Relaxed structures: Cmcm NbB(010) on C2/c BiVO4(11-1)

6 cells of NbB(010) on 2 of BiVO4(11-1), with [100] along [1-10]; the film is strained by +4.7% and −1.1% in the plane and −0.7% along its normal. The learned potential PET-MAD placed the film on the substrate, for up to three pairs of terminations. DFT then relaxed up to 6 Å on each side of the interface, with the rest of the substrate held and the rest of the film rigid, and the same atoms of each slab alone.

The interface (36 B, 16 Bi, 36 Nb, 64 O and 16 V atoms), relaxed in r2SCAN+rVV10:
168
Lattice="2.558 6.3216 0 -7.6774 6.3216 0 0 0 44.8" pbc="T T F"
O -4.268 4.453 7.203
O 0.85 4.453 7.203
Bi -2.593 6.333 7.424
Bi 2.524 6.333 7.424
O -0.629 2.168 7.606
O -3.189 8.49 7.606
O -5.845 7.436 8.061
O -0.727 7.436 8.061
V -0.108 3.641 8.272
V -2.668 9.962 8.272
O -1.535 4.681 8.559
O -4.095 11.002 8.559
O -3.68 6.241 9.274
O 1.437 6.241 9.274
V -5.091 7.29 9.561
V 0.026 7.29 9.561
O 0.704 3.413 9.816
O -1.855 9.735 9.816
O -1.863 2.368 10.33
O -4.423 8.69 10.33
O -6.276 6.695 10.592
O -1.158 6.695 10.592
Bi -2.598 4.568 10.663
Bi -5.158 10.89 10.663
Bi -0.018 2.014 11.895
Bi -2.578 8.335 11.895
O -3.87 6.221 12.033
O 1.248 6.221 12.033
O -0.72 4.277 12.247
O -3.28 10.598 12.247
O -3.279 3.327 12.666
O -5.839 9.648 12.666
V -5.115 5.631 13.045
V 0.003 5.631 13.045
O -6.386 6.762 13.324
O -1.268 6.762 13.324
O -1.285 1.874 13.926
O -3.845 8.196 13.926
V -2.556 3.005 14.205
V -5.116 9.327 14.205
O -4.392 5.309 14.583
O 0.726 5.309 14.583
O -1.833 4.359 15.003
O -4.393 10.681 15.003
O -6.387 8.772 15.229
O -1.269 8.772 15.229
Bi 0.003 0.347 15.38
Bi -2.557 6.668 15.38
Bi 0.002 4.034 16.544
Bi -2.558 10.355 16.544
O -1.286 1.93 16.694
O -3.845 8.252 16.694
O -5.84 6.343 16.921
O -0.722 6.343 16.921
O -3.281 5.393 17.341
O 1.837 5.393 17.341
V -5.116 7.697 17.719
V 0.001 7.697 17.719
O -6.387 8.828 17.998
O -1.27 8.828 17.998
O -1.287 3.94 18.6
O -3.846 10.261 18.6
V -2.558 5.071 18.879
V -5.117 11.393 18.879
O -4.393 7.375 19.258
O 0.724 7.375 19.258
O -6.978 6.376 19.785
O -1.878 6.407 19.75
O 1.332 4.444 19.899
O -3.828 4.479 19.867
Bi -2.462 8.829 19.989
Bi 0.09 2.464 20.109
Bi 0.047 6.101 21.09
Bi -5.156 6.181 21.236
O -5.782 8.409 21.487
O -0.785 8.617 21.453
O -1.014 3.901 21.672
O -3.568 10.079 21.827
O -0.954 1.176 22.161
V -2.496 3.392 22.483
O -3.342 4.914 22.734
O -3.7 7.497 22.678
V -4.596 9.026 22.679
O 1.464 5.017 22.851
O -1.073 6.582 22.945
O -6.492 6.276 23.038
V 2.119 6.509 23.463
V -2.472 6.372 23.727
O -2.154 2.776 24.008
Bi 0.39 3.399 24.053
O -5.056 9.296 24.433
Bi -5.226 4.867 24.891
O 0.186 1.264 25.003
O 0.665 6.372 24.973
O -1.8 5.252 25.051
O -2.52 7.62 25.068
Nb -1.516 1.471 26.346
Nb -0.174 5.048 26.393
Nb -3.06 5.971 26.539
Nb -1.893 8.864 26.49
Nb -4.948 10.027 26.465
Nb -6.244 6.985 26.575
B 0.657 2.786 27.375
B -2.354 3.72 27.375
B -5.286 4.834 27.392
B 1.982 5.84 27.406
B -4.087 7.974 27.397
B -1.008 6.962 27.487
B -0.836 3.266 28.247
B -3.802 4.296 28.306
B 0.494 6.416 28.317
B -5.532 8.536 28.324
B -4.228 11.661 28.298
B -2.549 7.469 28.35
Nb 0.027 1.171 29.054
Nb 1.288 4.3 29.06
Nb -1.668 5.344 29.056
Nb -4.662 6.41 29.09
Nb -0.378 8.514 29.067
Nb -3.379 9.568 29.052
Nb -0.817 3.263 30.908
Nb -3.809 4.307 30.901
Nb 0.464 6.419 30.914
Nb -2.531 7.465 30.908
Nb -5.519 8.53 30.899
Nb -4.228 11.691 30.898
B 0.033 1.149 31.637
B 1.312 4.31 31.637
B -1.673 5.363 31.637
B -4.659 6.417 31.637
B -0.394 8.524 31.637
B -3.38 9.578 31.637
B -1.46 1.676 32.669
B -0.181 4.837 32.669
B -3.166 5.89 32.669
B -6.152 6.944 32.669
B -1.887 9.051 32.669
B -4.872 10.105 32.669
Nb 0.673 2.73 33.401
Nb -2.313 3.784 33.401
Nb -5.298 4.837 33.401
Nb 1.952 5.891 33.401
Nb -1.034 6.944 33.401
Nb -4.019 7.998 33.401
Nb -1.459 1.675 35.221
Nb -0.18 4.836 35.221
Nb -3.166 5.89 35.221
Nb -6.151 6.943 35.221
Nb -1.887 9.05 35.221
Nb -4.872 10.104 35.221
B 0.672 2.729 35.965
B -2.314 3.783 35.965
B -5.299 4.837 35.965
B 1.951 5.89 35.965
B -1.035 6.944 35.965
B -4.02 7.997 35.965
B -0.822 3.254 36.941
B -3.808 4.308 36.941
B 0.457 6.415 36.941
B -2.529 7.469 36.941
B -5.514 8.522 36.941
B -4.235 11.683 36.941
Nb 0.033 1.15 37.648
Nb 1.312 4.31 37.648
Nb -1.674 5.364 37.648
Nb -4.659 6.417 37.648
Nb -0.395 8.525 37.648
Nb -3.38 9.578 37.648

The strained slab of Cmcm NbB(010) alone (36 B and 36 Nb atoms), relaxed in r2SCAN+rVV10:
72
Lattice="2.558 6.3216 0 -7.6774 6.3216 0 0 0 24" pbc="T T F"
Nb -1.47 1.678 6.454
Nb -0.191 4.839 6.454
Nb -3.176 5.892 6.454
Nb -6.162 6.946 6.454
Nb -1.897 9.053 6.454
Nb -4.883 10.107 6.454
B 0.662 2.731 7.179
B -2.323 3.785 7.179
B -5.308 4.838 7.179
B 1.941 5.892 7.179
B -1.044 6.946 7.179
B -4.029 7.999 7.179
B -0.83 3.258 8.14
B -3.816 4.312 8.14
B 0.449 6.419 8.14
B -2.537 7.472 8.14
B -5.522 8.526 8.14
B -4.243 11.687 8.14
Nb 0.023 1.151 8.903
Nb 1.302 4.312 8.903
Nb -1.683 5.365 8.903
Nb -4.669 6.419 8.903
Nb -0.404 8.526 8.903
Nb -3.39 9.58 8.903
Nb -0.83 3.258 10.756
Nb -3.816 4.312 10.756
Nb 0.449 6.419 10.756
Nb -2.537 7.472 10.756
Nb -5.522 8.526 10.756
Nb -4.243 11.687 10.756
B 0.023 1.151 11.484
B 1.302 4.312 11.484
B -1.683 5.365 11.484
B -4.669 6.419 11.484
B -0.404 8.526 11.484
B -3.39 9.579 11.484
B -1.47 1.678 12.517
B -0.191 4.838 12.517
B -3.176 5.892 12.517
B -6.162 6.946 12.517
B -1.897 9.053 12.517
B -4.883 10.106 12.517
Nb 0.662 2.732 13.249
Nb -2.323 3.785 13.249
Nb -5.308 4.839 13.249
Nb 1.941 5.893 13.249
Nb -1.044 6.946 13.249
Nb -4.029 8 13.249
Nb -1.47 1.677 15.069
Nb -0.191 4.838 15.069
Nb -3.176 5.891 15.069
Nb -6.162 6.945 15.069
Nb -1.897 9.052 15.069
Nb -4.883 10.106 15.069
B 0.661 2.731 15.813
B -2.324 3.785 15.813
B -5.31 4.839 15.813
B 1.94 5.892 15.813
B -1.045 6.946 15.813
B -4.031 7.999 15.813
B -0.833 3.256 16.788
B -3.818 4.31 16.788
B 0.446 6.417 16.788
B -2.539 7.471 16.788
B -5.525 8.524 16.788
B -4.246 11.685 16.788
Nb 0.022 1.151 17.496
Nb 1.301 4.312 17.496
Nb -1.684 5.366 17.496
Nb -4.669 6.419 17.496
Nb -0.405 8.527 17.496
Nb -3.39 9.58 17.496
